Relaxed structures from a DFT study of B on C's site at the C core of the basal 90° Shockley partial in SiC (P63mc)

They can include metastable forms and reference structures, such as a clean host or a free molecule. Learned potentials proposed many of the starting structures, and made any amorphous part.

The defect in the dipole's cell (BC447Si448, net moment 1 μB), relaxed in r2SCAN:
896
Lattice="19.5527 -20.1928 -1.5565 17.7566 20.1928 1.5522 0 0 12.3107" pbc="T T T"
C 8.886 -5.497 -0.057
Si 8.933 -2.422 -0.133
C 17.577 -17.964 -0.015
Si 19.368 -17.341 -0.011
C 19.454 -15.448 -0.012
Si 15.939 -14.793 -0.012
Si 21.243 -14.824 -0.013
C 15.97 -12.903 -0.012
C 21.283 -12.921 -0.014
Si 14.205 -12.272 -0.011
Si 19.512 -12.287 -0.013
Si 24.853 -12.311 -0.021
C 14.204 -10.398 -0.012
C 19.52 -10.395 -0.012
C 24.865 -10.4 -0.015
Si 12.428 -9.786 -0.013
Si 17.742 -9.764 -0.011
Si 23.084 -9.756 -0.013
Si 28.433 -9.762 -0.016
C 12.41 -7.911 -0.018
C 17.721 -7.872 -0.01
C 23.076 -7.845 -0.01
C 28.441 -7.833 -0.009
Si 8.882 -7.35 -0.033
Si 14.171 -7.279 -0.011
Si 19.49 -7.24 -0.009
Si 24.858 -7.199 -0.009
Si 30.234 -7.207 -0.017
C 14.13 -5.402 -0.008
C 19.437 -5.351 -0.007
C 24.83 -5.287 -0.003
C 30.259 -5.289 -0.021
Si 10.64 -4.875 -0.017
Si 5.404 -4.814 -0.019
Si 15.876 -4.746 -0.006
Si 21.203 -4.706 -0.009
Si 32.08 -4.69 -0.012
Si 26.619 -4.619 0.031
C 10.645 -3.028 -0.007
C 5.485 -2.927 -0.016
C 15.778 -2.856 0.001
C 21.089 -2.811 -0.011
C 32.161 -2.784 -0.017
Si 3.784 -2.239 0.011
Si 13.994 -2.248 0.004
Si 19.27 -2.197 -0.005
Si 24.643 -2.116 0.012
Si 30.374 -2.107 -0.029
C 13.809 -0.362 0.034
C 19.062 -0.312 -0.002
C 36.008 -0.304 -0.007
C 26.564 -2.684 0.091
C 4.052 -0.348 0.068
Si 5.934 0.239 0.111
Si 12.014 0.23 0.067
Si 27.171 0.538 0.371
Si 9.408 0.182 1.241
C 8.055 -3.047 1.394
Si 25.081 0.535 1.404
C 8.965 2.095 1.425
C 20.229 -17.98 1.531
C 22.119 -15.466 1.527
C 16.806 -15.431 1.526
Si 23.919 -14.852 1.519
Si 18.584 -14.807 1.526
C 13.326 -12.88 1.528
C 18.623 -12.911 1.526
C 23.953 -12.94 1.52
Si 16.856 -12.28 1.526
Si 22.178 -12.296 1.524
C 11.549 -10.407 1.527
C 16.859 -10.396 1.527
C 22.191 -10.395 1.526
C 27.539 -10.41 1.522
Si 9.772 -9.805 1.525
Si 15.084 -9.774 1.527
Si 20.408 -9.762 1.528
Si 25.76 -9.756 1.524
C 9.764 -7.94 1.513
C 15.062 -7.891 1.526
C 20.391 -7.862 1.53
C 25.762 -7.833 1.529
Si 11.528 -7.319 1.526
Si 16.824 -7.255 1.529
Si 22.168 -7.226 1.529
Si 27.548 -7.189 1.534
C 6.25 -5.461 1.519
C 11.506 -5.455 1.53
C 16.773 -5.37 1.532
C 22.119 -5.331 1.531
C 27.557 -5.269 1.546
Si 8.021 -4.892 1.471
Si 13.243 -4.783 1.53
Si 18.528 -4.725 1.532
Si 23.893 -4.676 1.533
Si 29.384 -4.656 1.532
C 2.883 -2.872 1.541
C 13.17 -2.894 1.542
C 18.416 -2.833 1.535
C 23.777 -2.782 1.536
C 29.454 -2.759 1.533
Si 6.361 -2.36 1.534
Si 11.402 -2.303 1.535
Si 16.615 -2.215 1.542
Si 21.941 -2.175 1.533
Si 33.115 -2.173 1.526
C 1.341 -0.318 1.548
C 21.697 -0.293 1.531
C 33.358 -0.28 1.5
Si 19.899 0.328 1.54
Si 35.158 0.337 1.523
Si 29.925 0.395 1.524
C 3.352 2.193 1.548
C 19.728 2.221 1.542
Si 5.181 2.793 1.541
Si 10.757 2.751 1.516
Si 16.159 2.823 1.546
Si 21.471 2.865 1.54
Si 31.857 2.895 1.543
C 5.249 4.695 1.533
C 10.689 4.656 1.531
C 16.071 4.713 1.542
C 21.398 4.75 1.545
C 31.921 4.781 1.543
Si 7.057 5.305 1.508
Si 12.471 5.314 1.539
Si 17.84 5.356 1.543
Si 28.426 5.46 1.548
C 7.078 7.228 1.526
C 12.444 7.225 1.54
C 17.799 7.251 1.543
C 23.119 7.283 1.548
C 28.426 7.325 1.543
Si 10.655 7.852 1.537
Si 16.013 7.87 1.543
Si 21.342 7.887 1.544
Si 26.651 7.918 1.549
C 10.658 9.771 1.541
C 16.007 9.764 1.544
C 21.328 9.765 1.543
C 26.644 9.779 1.539
Si 14.229 10.401 1.543
Si 19.557 10.396 1.543
Si 24.867 10.384 1.541
C 14.25 12.308 1.546
C 19.57 12.286 1.544
C 24.865 12.253 1.536
Si 16.038 12.929 1.546
Si 21.345 12.898 1.543
C 16.093 14.823 1.549
C 21.386 14.779 1.544
Si 17.889 15.449 1.549
Si 27.661 -2.093 1.607
C 11.176 -0.422 1.597
C 16.405 -0.33 1.561
Si 3.149 0.301 1.564
Si 14.586 0.287 1.586
C 14.389 2.18 1.552
C 30.083 2.289 1.558
C 24.912 2.387 1.552
Si 26.663 2.992 1.602
C 26.666 4.848 1.574
Si 23.148 5.404 1.551
C 18.001 17.345 1.554
Si 16.253 17.994 1.551
C 28.156 -0.239 1.738
C 6.744 -0.527 1.758
C 8.271 -0.537 2.499
Si 8.804 -2.363 2.925
C 8.877 -5.484 3.028
Si 24.684 -2.12 3.044
C 24.413 -0.237 3.001
C 30.818 -0.248 3.014
Si 22.558 0.36 3.049
Si 7.94 2.72 2.977
C 7.953 4.642 3.028
C 17.573 -17.964 3.064
Si 19.364 -17.34 3.067
C 19.451 -15.447 3.065
Si 15.949 -14.78 3.066
Si 21.24 -14.822 3.064
C 15.977 -12.895 3.067
C 21.282 -12.92 3.063
Si 14.208 -12.275 3.068
Si 19.511 -12.287 3.065
Si 24.855 -12.312 3.057
C 14.206 -10.401 3.067
C 19.52 -10.395 3.067
C 24.867 -10.4 3.063
Si 12.431 -9.791 3.065
Si 17.741 -9.766 3.067
Si 23.084 -9.757 3.065
Si 28.432 -9.761 3.064
C 12.417 -7.922 3.06
C 17.719 -7.873 3.068
C 23.076 -7.846 3.068
C 28.441 -7.832 3.074
Si 8.882 -7.343 3.05
Si 14.173 -7.281 3.064
Si 19.489 -7.241 3.069
Si 24.859 -7.2 3.068
Si 30.234 -7.207 3.075
C 14.133 -5.404 3.065
C 19.435 -5.352 3.071
C 24.832 -5.29 3.069
C 30.261 -5.29 3.084
Si 5.403 -4.821 3.068
Si 10.616 -4.83 3.054
Si 15.875 -4.745 3.071
Si 21.2 -4.708 3.07
Si 32.086 -4.697 3.074
Si 26.622 -4.621 3.075
C 5.487 -2.943 3.077
C 10.572 -2.936 3.06
C 15.773 -2.852 3.078
C 21.083 -2.816 3.071
C 32.181 -2.802 3.078
C 26.573 -2.689 3.079
Si 3.778 -2.249 3.081
Si 13.984 -2.245 3.086
Si 19.267 -2.199 3.074
Si 30.411 -2.112 3.069
C 3.968 -0.351 3.107
C 13.713 -0.364 3.142
C 19.053 -0.315 3.074
C 35.997 -0.302 3.073
Si 5.762 0.239 3.143
Si 0.499 0.321 3.09
Si 17.256 0.312 3.087
Si 32.561 0.361 3.051
C 6.066 2.13 3.066
C 11.668 2.119 3.088
C 17.076 2.205 3.082
C 22.357 2.247 3.081
C 32.709 2.256 3.076
C 27.527 2.378 3.148
Si 2.485 2.83 3.09
Si 13.458 2.783 3.09
Si 18.829 2.844 3.079
Si 24.073 2.93 3.101
Si 34.484 2.872 3.075
Si 29.277 3 3.093
C 13.379 4.681 3.08
C 18.744 4.731 3.081
C 24.032 4.802 3.101
C 29.3 4.853 3.083
Si 9.759 5.277 3.064
Si 15.159 5.335 3.082
Si 20.502 5.374 3.083
Si 25.784 5.446 3.107
Si 31.07 5.438 3.082
C 9.758 7.207 3.075
C 15.123 7.239 3.082
C 20.464 7.263 3.083
C 25.77 7.313 3.091
Si 7.978 7.861 3.069
Si 13.333 7.859 3.081
Si 18.684 7.878 3.082
Si 23.994 7.904 3.086
Si 29.31 7.921 3.083
C 13.332 9.766 3.083
C 18.672 9.765 3.082
C 23.983 9.771 3.08
Si 11.553 10.418 3.081
Si 16.898 10.399 3.082
Si 22.21 10.389 3.081
C 11.567 12.342 3.085
C 16.917 12.297 3.084
C 22.214 12.269 3.081
Si 18.697 12.917 3.084
Si 23.986 12.864 3.076
Si 13.365 12.95 3.084
C 18.75 14.807 3.086
C 13.41 14.851 3.085
Si 20.535 15.426 3.085
Si 15.219 15.467 3.087
C 15.325 17.365 3.087
Si 18.907 17.979 3.094
Si 11.835 0.221 3.189
Si 27.876 0.565 3.443
Si 8.331 0.212 4.303
C 8.051 -3.01 4.508
Si 29.969 0.541 4.472
C 8.793 2.08 4.505
C 20.227 -17.978 4.605
Si 22.034 -17.359 4.607
C 22.118 -15.464 4.601
C 16.804 -15.433 4.605
Si 18.583 -14.809 4.606
Si 23.918 -14.849 4.595
C 13.323 -12.887 4.607
C 18.622 -12.912 4.605
C 23.953 -12.938 4.596
Si 16.856 -12.28 4.606
Si 22.178 -12.295 4.601
C 11.55 -10.408 4.604
C 16.859 -10.396 4.607
C 22.191 -10.395 4.604
C 27.538 -10.411 4.599
Si 9.773 -9.808 4.601
Si 15.084 -9.772 4.606
Si 20.409 -9.761 4.605
Si 25.76 -9.755 4.603
C 9.765 -7.945 4.588
C 15.061 -7.888 4.605
C 20.393 -7.86 4.607
C 25.761 -7.831 4.608
Si 11.527 -7.32 4.592
Si 16.824 -7.255 4.607
Si 22.17 -7.223 4.607
Si 27.544 -7.18 4.613
C 6.254 -5.465 4.599
C 11.506 -5.456 4.585
C 16.772 -5.37 4.61
C 22.126 -5.326 4.608
C 27.534 -5.245 4.625
Si 8.017 -4.87 4.564
Si 13.248 -4.796 4.605
Si 18.527 -4.726 4.61
Si 23.904 -4.669 4.607
Si 29.338 -4.605 4.609
C 2.883 -2.867 4.619
C 13.182 -2.916 4.614
C 18.414 -2.833 4.613
C 23.812 -2.766 4.599
C 29.337 -2.631 4.605
Si 11.415 -2.363 4.629
Si 6.369 -2.301 4.612
Si 16.615 -2.216 4.617
Si 21.953 -2.173 4.603
Si 33.125 -2.174 4.608
C 1.352 -0.318 4.637
C 16.414 -0.33 4.624
C 21.699 -0.293 4.579
C 33.358 -0.282 4.606
Si 14.605 0.288 4.641
Si 19.899 0.328 4.601
Si 35.156 0.338 4.615
Si 25.121 0.387 4.6
C 3.364 2.188 4.631
C 14.404 2.181 4.623
C 19.724 2.221 4.616
C 24.959 2.285 4.633
C 30.141 2.392 4.621
Si 10.686 2.683 4.599
Si 5.199 2.782 4.625
Si 16.166 2.825 4.621
Si 21.465 2.866 4.617
Si 31.891 2.938 4.617
C 10.655 4.618 4.61
C 5.254 4.687 4.613
C 16.075 4.715 4.619
C 21.395 4.751 4.621
C 26.664 4.835 4.649
C 31.94 4.81 4.618
Si 7.062 5.295 4.588
Si 12.454 5.295 4.616
Si 17.843 5.357 4.62
Si 23.142 5.417 4.628
Si 28.427 5.449 4.631
C 7.08 7.222 4.604
C 12.436 7.215 4.618
C 17.8 7.252 4.621
C 23.115 7.291 4.625
C 28.426 7.318 4.624
Si 10.653 7.853 4.614
Si 16.015 7.87 4.62
Si 21.34 7.89 4.622
Si 26.652 7.915 4.627
C 10.657 9.772 4.618
C 16.007 9.765 4.621
C 21.326 9.767 4.621
C 26.644 9.776 4.617
Si 14.229 10.404 4.62
Si 19.556 10.396 4.621
Si 24.868 10.384 4.618
C 14.25 12.311 4.623
C 19.569 12.286 4.622
C 24.866 12.254 4.614
Si 16.038 12.93 4.623
Si 21.343 12.896 4.621
C 16.092 14.824 4.625
C 21.384 14.777 4.622
Si 17.888 15.45 4.626
C 17.999 17.348 4.631
Si 16.249 17.995 4.628
Si 27.381 -2.064 4.674
C 6.583 -0.405 4.687
Si 3.17 0.297 4.661
Si 26.67 2.974 4.676
C 11.029 -0.534 4.833
C 26.895 -0.232 4.799
C 9.487 -0.553 5.509
Si 8.972 -2.385 5.978
C 17.577 -17.965 6.14
Si 19.368 -17.342 6.145
C 19.454 -15.449 6.144
Si 15.939 -14.794 6.144
Si 21.243 -14.824 6.143
C 15.97 -12.903 6.144
C 21.283 -12.921 6.141
Si 14.206 -12.273 6.144
Si 19.512 -12.287 6.143
Si 24.853 -12.311 6.135
C 14.204 -10.399 6.144
C 19.52 -10.395 6.144
C 24.865 -10.399 6.141
Si 12.429 -9.787 6.143
Si 17.742 -9.764 6.145
Si 23.084 -9.756 6.143
Si 28.433 -9.762 6.139
C 12.41 -7.913 6.139
C 17.72 -7.872 6.145
C 23.076 -7.845 6.146
C 28.441 -7.833 6.146
Si 8.882 -7.352 6.124
Si 14.171 -7.28 6.145
Si 19.49 -7.24 6.146
Si 24.858 -7.199 6.147
Si 30.234 -7.207 6.138
C 8.888 -5.503 6.098
C 14.129 -5.403 6.148
C 19.437 -5.351 6.148
C 30.259 -5.289 6.134
Si 10.643 -4.884 6.14
Si 5.402 -4.816 6.134
Si 15.875 -4.747 6.15
Si 21.203 -4.706 6.146
Si 32.08 -4.69 6.144
C 10.651 -3.054 6.15
C 5.478 -2.933 6.133
C 21.089 -2.811 6.144
C 32.162 -2.784 6.138
Si 19.27 -2.197 6.149
Si 30.374 -2.108 6.126
C 24.236 -0.261 6.104
C 36.006 -0.304 6.147
C 30.641 -0.216 6.079
Si 22.493 0.351 6.129
Si 32.495 0.372 6.124
C 11.694 2.122 6.14
Si 7.951 2.723 6.09
C 7.957 4.645 6.125
Si 9.76 5.281 6.144
Si 7.978 7.862 6.146
C 24.83 -5.287 6.152
Si 26.619 -4.619 6.186
C 15.776 -2.856 6.156
C 26.565 -2.684 6.247
Si 13.991 -2.252 6.159
Si 3.78 -2.24 6.163
Si 24.644 -2.116 6.167
C 13.792 -0.364 6.182
C 4.038 -0.347 6.218
C 19.065 -0.312 6.151
Si 11.995 0.229 6.224
Si 0.492 0.323 6.163
Si 17.253 0.312 6.163
C 6.094 2.14 6.179
C 17.074 2.205 6.161
C 22.348 2.246 6.152
C 32.698 2.257 6.155
C 27.515 2.355 6.227
Si 13.471 2.795 6.152
Si 18.83 2.842 6.158
Si 24.067 2.934 6.155
Si 29.269 2.948 6.176
Si 34.48 2.868 6.157
C 13.384 4.689 6.155
C 18.744 4.73 6.159
C 24.029 4.804 6.159
C 29.294 4.822 6.169
Si 15.162 5.339 6.156
Si 20.503 5.373 6.161
Si 25.783 5.444 6.181
Si 31.063 5.427 6.16
C 9.759 7.209 6.152
C 15.125 7.24 6.158
C 20.464 7.262 6.161
C 25.77 7.311 6.168
Si 13.335 7.859 6.156
Si 18.684 7.878 6.16
Si 23.994 7.903 6.164
Si 29.311 7.922 6.16
C 13.333 9.765 6.158
C 18.671 9.765 6.16
C 23.983 9.77 6.158
Si 11.555 10.413 6.158
Si 16.897 10.399 6.16
Si 22.21 10.389 6.159
C 11.573 12.331 6.163
C 16.916 12.297 6.162
C 22.215 12.268 6.158
Si 13.368 12.948 6.164
Si 18.697 12.917 6.162
Si 23.989 12.863 6.154
C 13.415 14.847 6.167
C 18.749 14.808 6.164
Si 20.534 15.428 6.163
Si 15.222 15.465 6.165
C 15.331 17.364 6.168
Si 18.906 17.979 6.173
Si 5.908 0.242 6.267
Si 27.171 0.538 6.526
Si 9.408 0.21 7.34
C 8.064 -3.026 7.524
Si 8.025 -4.874 7.616
Si 25.081 0.535 7.559
C 8.973 2.1 7.565
C 20.229 -17.98 7.687
C 22.119 -15.467 7.683
C 16.806 -15.431 7.682
Si 23.92 -14.853 7.676
Si 18.584 -14.808 7.681
C 13.326 -12.88 7.684
C 18.623 -12.911 7.681
C 23.953 -12.94 7.676
Si 16.856 -12.28 7.682
Si 22.178 -12.296 7.68
C 11.549 -10.407 7.683
C 16.859 -10.396 7.682
C 22.191 -10.395 7.682
C 27.54 -10.41 7.678
Si 9.772 -9.805 7.681
Si 15.084 -9.774 7.683
Si 20.408 -9.762 7.683
Si 25.76 -9.756 7.68
C 9.763 -7.939 7.67
C 15.062 -7.891 7.682
C 20.391 -7.862 7.685
C 25.762 -7.833 7.685
Si 11.528 -7.319 7.684
Si 16.824 -7.255 7.685
Si 22.168 -7.226 7.685
Si 27.549 -7.189 7.69
C 6.253 -5.457 7.672
C 11.506 -5.458 7.689
C 16.773 -5.37 7.687
C 22.12 -5.331 7.687
C 27.557 -5.269 7.702
Si 13.241 -4.783 7.687
Si 18.528 -4.726 7.687
Si 23.893 -4.676 7.689
Si 29.384 -4.656 7.688
C 2.881 -2.873 7.694
C 13.167 -2.893 7.698
C 18.417 -2.833 7.689
C 23.777 -2.782 7.691
C 29.454 -2.759 7.688
Si 6.358 -2.364 7.672
Si 11.395 -2.305 7.683
Si 16.616 -2.215 7.695
Si 21.941 -2.175 7.688
Si 33.115 -2.173 7.682
C 11.158 -0.417 7.746
C 1.334 -0.318 7.702
C 16.408 -0.33 7.707
C 21.697 -0.293 7.686
C 33.358 -0.28 7.655
Si 3.137 0.302 7.715
Si 14.593 0.287 7.73
Si 19.899 0.328 7.695
Si 35.158 0.337 7.678
Si 29.926 0.395 7.679
C 3.348 2.193 7.702
C 14.39 2.18 7.702
C 19.728 2.221 7.697
C 30.083 2.289 7.714
C 24.912 2.387 7.707
Si 5.178 2.797 7.694
Si 10.76 2.758 7.67
Si 16.16 2.824 7.699
Si 21.472 2.865 7.695
Si 31.857 2.895 7.699
C 5.247 4.697 7.689
C 10.691 4.66 7.685
C 16.071 4.714 7.697
C 21.398 4.75 7.701
C 26.666 4.848 7.729
C 31.921 4.781 7.698
Si 7.056 5.306 7.663
Si 12.472 5.316 7.694
Si 17.841 5.356 7.698
Si 23.148 5.404 7.707
Si 28.427 5.46 7.704
C 7.077 7.228 7.682
C 12.445 7.227 7.696
C 17.799 7.251 7.698
C 23.119 7.283 7.703
C 28.426 7.325 7.699
Si 10.655 7.853 7.693
Si 16.014 7.87 7.698
Si 21.342 7.887 7.7
Si 26.651 7.917 7.705
C 10.658 9.771 7.697
C 16.006 9.765 7.699
C 21.328 9.765 7.698
C 26.644 9.778 7.696
Si 14.229 10.401 7.699
Si 19.557 10.395 7.699
Si 24.867 10.383 7.697
C 14.25 12.308 7.702
C 19.569 12.286 7.7
C 24.865 12.251 7.692
Si 16.038 12.929 7.702
Si 21.344 12.897 7.698
C 16.093 14.823 7.704
C 21.384 14.778 7.698
Si 17.888 15.449 7.704
C 17.999 17.345 7.709
Si 16.252 17.994 7.706
Si 27.661 -2.093 7.763
Si 26.663 2.992 7.758
C 6.706 -0.525 7.878
C 28.156 -0.239 7.893
C 8.215 -0.515 8.553
Si 8.797 -2.333 9.065
Si 7.941 2.713 9.122
C 17.573 -17.964 9.22
Si 19.365 -17.341 9.223
C 19.451 -15.448 9.221
Si 15.949 -14.78 9.222
Si 21.241 -14.823 9.22
C 15.976 -12.895 9.222
C 21.282 -12.921 9.219
Si 14.208 -12.274 9.224
Si 19.511 -12.287 9.221
Si 24.855 -12.314 9.213
C 14.206 -10.401 9.223
C 19.52 -10.395 9.222
C 24.867 -10.401 9.219
Si 12.431 -9.79 9.221
Si 17.741 -9.766 9.222
Si 23.085 -9.757 9.221
Si 28.433 -9.762 9.219
C 12.417 -7.921 9.218
C 17.72 -7.873 9.223
C 23.077 -7.846 9.223
C 28.441 -7.832 9.229
Si 8.881 -7.335 9.204
Si 14.173 -7.28 9.22
Si 19.489 -7.241 9.224
Si 24.859 -7.2 9.223
Si 30.234 -7.207 9.231
C 8.875 -5.472 9.18
C 14.133 -5.403 9.221
C 19.436 -5.352 9.226
C 24.832 -5.29 9.224
C 30.261 -5.29 9.239
Si 5.403 -4.819 9.219
Si 10.613 -4.818 9.208
Si 15.876 -4.745 9.226
Si 21.201 -4.708 9.225
Si 32.086 -4.697 9.229
Si 26.622 -4.621 9.231
C 5.486 -2.943 9.224
C 10.566 -2.92 9.215
C 15.776 -2.852 9.232
C 21.083 -2.816 9.226
C 32.181 -2.802 9.233
C 26.572 -2.688 9.234
Si 3.774 -2.25 9.232
Si 13.988 -2.243 9.239
Si 19.267 -2.199 9.229
Si 24.684 -2.12 9.2
Si 30.412 -2.112 9.225
C 19.053 -0.315 9.227
C 35.997 -0.302 9.23
C 24.413 -0.237 9.156
C 30.819 -0.249 9.17
Si 0.498 0.321 9.247
Si 17.255 0.312 9.239
Si 22.557 0.36 9.204
Si 32.562 0.361 9.207
C 6.064 2.127 9.215
C 11.675 2.121 9.236
C 17.075 2.205 9.237
C 22.357 2.247 9.237
C 32.71 2.256 9.231
Si 2.485 2.83 9.246
Si 13.461 2.785 9.243
Si 18.829 2.844 9.234
Si 34.484 2.872 9.231
Si 29.277 3 9.248
C 7.955 4.638 9.181
C 13.382 4.683 9.235
C 18.743 4.731 9.236
C 29.3 4.853 9.238
Si 9.761 5.276 9.22
Si 15.161 5.336 9.237
Si 20.502 5.374 9.238
Si 31.07 5.438 9.237
C 9.758 7.206 9.23
C 15.124 7.24 9.237
C 20.464 7.263 9.238
C 25.77 7.312 9.247
Si 7.978 7.861 9.225
Si 13.334 7.86 9.237
Si 18.684 7.878 9.237
Si 23.994 7.904 9.242
Si 29.31 7.921 9.238
C 13.332 9.767 9.238
C 18.672 9.765 9.237
C 23.983 9.771 9.236
Si 11.553 10.418 9.236
Si 16.898 10.399 9.238
Si 22.21 10.39 9.237
C 11.567 12.342 9.24
C 16.917 12.297 9.24
C 22.215 12.27 9.236
Si 18.697 12.917 9.239
Si 23.988 12.868 9.23
Si 13.365 12.95 9.239
C 18.749 14.806 9.242
C 13.41 14.851 9.24
Si 20.534 15.425 9.239
Si 15.219 15.467 9.242
C 15.325 17.365 9.243
Si 18.904 17.978 9.248
C 3.95 -0.353 9.256
C 13.737 -0.36 9.277
Si 5.736 0.236 9.279
Si 11.88 0.221 9.323
C 27.527 2.378 9.304
Si 24.072 2.93 9.257
C 24.032 4.802 9.257
Si 25.784 5.446 9.263
Si 27.876 0.565 9.599
Si 8.282 0.192 10.339
Si 29.969 0.541 10.628
C 9.765 -7.94 10.742
Si 11.527 -7.314 10.747
C 11.504 -5.445 10.741
Si 8.015 -4.864 10.716
C 8.046 -2.992 10.662
C 21.697 -0.293 10.735
C 8.795 2.082 10.66
Si 7.065 5.289 10.744
C 20.229 -17.978 10.761
Si 22.036 -17.36 10.763
C 22.118 -15.465 10.757
C 16.804 -15.433 10.761
Si 23.919 -14.852 10.75
Si 18.583 -14.809 10.761
C 13.322 -12.887 10.762
C 18.622 -12.912 10.76
C 23.953 -12.94 10.751
Si 16.856 -12.279 10.762
Si 22.178 -12.296 10.757
C 11.549 -10.407 10.76
C 16.859 -10.396 10.762
C 22.191 -10.395 10.759
C 27.539 -10.412 10.755
Si 9.773 -9.805 10.755
Si 15.084 -9.772 10.761
Si 20.409 -9.761 10.761
Si 25.761 -9.755 10.758
C 15.062 -7.888 10.761
C 20.393 -7.86 10.762
C 25.761 -7.831 10.763
Si 16.824 -7.254 10.762
Si 22.17 -7.223 10.762
Si 27.544 -7.18 10.768
C 6.253 -5.46 10.754
C 16.773 -5.37 10.765
C 22.126 -5.326 10.764
C 27.534 -5.245 10.781
Si 13.249 -4.79 10.76
Si 18.528 -4.726 10.765
Si 23.904 -4.669 10.762
Si 29.338 -4.605 10.764
C 2.886 -2.867 10.776
C 13.184 -2.912 10.768
C 18.415 -2.833 10.768
C 23.811 -2.766 10.754
C 29.337 -2.631 10.76
Si 6.357 -2.298 10.759
Si 11.42 -2.337 10.775
Si 16.616 -2.216 10.772
Si 21.952 -2.173 10.758
Si 33.126 -2.174 10.764
Si 27.38 -2.064 10.829
C 6.56 -0.409 10.816
C 1.354 -0.318 10.795
C 16.417 -0.33 10.779
C 33.359 -0.282 10.762
Si 3.173 0.296 10.819
Si 14.61 0.288 10.794
Si 19.897 0.328 10.757
Si 35.156 0.338 10.772
Si 25.121 0.387 10.755
C 3.366 2.186 10.787
C 14.403 2.181 10.778
C 19.723 2.22 10.772
C 24.959 2.285 10.788
C 30.141 2.392 10.777
Si 10.693 2.676 10.753
Si 5.202 2.778 10.779
Si 16.166 2.825 10.776
Si 21.465 2.865 10.773
Si 31.891 2.938 10.772
Si 26.67 2.974 10.831
C 10.658 4.614 10.765
C 5.256 4.684 10.769
C 16.075 4.715 10.775
C 21.395 4.751 10.776
C 26.663 4.835 10.805
C 31.94 4.81 10.774
Si 12.455 5.294 10.771
Si 17.843 5.357 10.775
Si 23.142 5.417 10.783
Si 28.426 5.449 10.787
C 7.08 7.218 10.759
C 12.436 7.214 10.773
C 17.801 7.252 10.776
C 23.115 7.291 10.78
C 28.426 7.318 10.779
Si 10.653 7.852 10.77
Si 16.015 7.87 10.775
Si 21.34 7.89 10.778
Si 26.652 7.916 10.783
C 10.657 9.771 10.774
C 16.007 9.765 10.776
C 21.327 9.767 10.776
C 26.643 9.777 10.773
Si 14.229 10.404 10.776
Si 19.556 10.396 10.777
Si 24.868 10.386 10.774
C 14.25 12.311 10.778
C 19.569 12.286 10.778
C 24.866 12.257 10.769
Si 16.038 12.93 10.778
Si 21.344 12.897 10.776
C 16.093 14.824 10.78
C 21.384 14.777 10.777
Si 17.888 15.45 10.781
C 17.999 17.349 10.787
Si 16.249 17.994 10.784
C 11.144 -0.499 10.928
C 26.895 -0.232 10.954
B 9.62 -0.481 11.525
C 30.641 -0.216 12.234
Si 7.954 2.71 12.249
C 24.236 -0.261 12.259
Si 0.495 0.322 12.321
Si 17.249 0.311 12.322
Si 22.492 0.351 12.285
Si 32.495 0.372 12.279
C 6.099 2.135 12.335
C 11.698 2.121 12.3
C 17.072 2.204 12.318
C 22.348 2.246 12.307
C 32.697 2.257 12.31
Si 13.471 2.795 12.31
Si 18.828 2.841 12.314
Si 24.067 2.934 12.31
Si 29.268 2.948 12.331
Si 34.48 2.869 12.312
C 7.959 4.638 12.282
C 13.386 4.688 12.311
C 18.743 4.729 12.315
C 24.029 4.803 12.315
C 29.294 4.822 12.324
Si 9.761 5.277 12.299
Si 15.163 5.339 12.312
Si 20.502 5.373 12.316
Si 25.783 5.444 12.337
Si 31.063 5.427 12.315
C 9.759 7.207 12.307
C 15.125 7.24 12.313
C 20.464 7.262 12.316
C 25.77 7.311 12.323
Si 7.979 7.86 12.301
Si 13.335 7.858 12.311
Si 18.684 7.878 12.316
Si 23.994 7.904 12.319
Si 29.31 7.923 12.316
C 13.333 9.764 12.313
C 18.671 9.765 12.315
C 23.983 9.771 12.313
Si 11.555 10.413 12.314
Si 16.897 10.399 12.316
Si 22.21 10.39 12.314
C 11.573 12.331 12.318
C 16.917 12.297 12.317
C 22.216 12.27 12.314
Si 13.368 12.948 12.319
Si 18.697 12.918 12.317
Si 23.989 12.866 12.309
C 13.416 14.847 12.322
C 18.75 14.808 12.319
Si 20.535 15.429 12.319
Si 15.222 15.465 12.321
C 15.332 17.364 12.324
Si 18.908 17.979 12.329
C 27.515 2.355 12.382
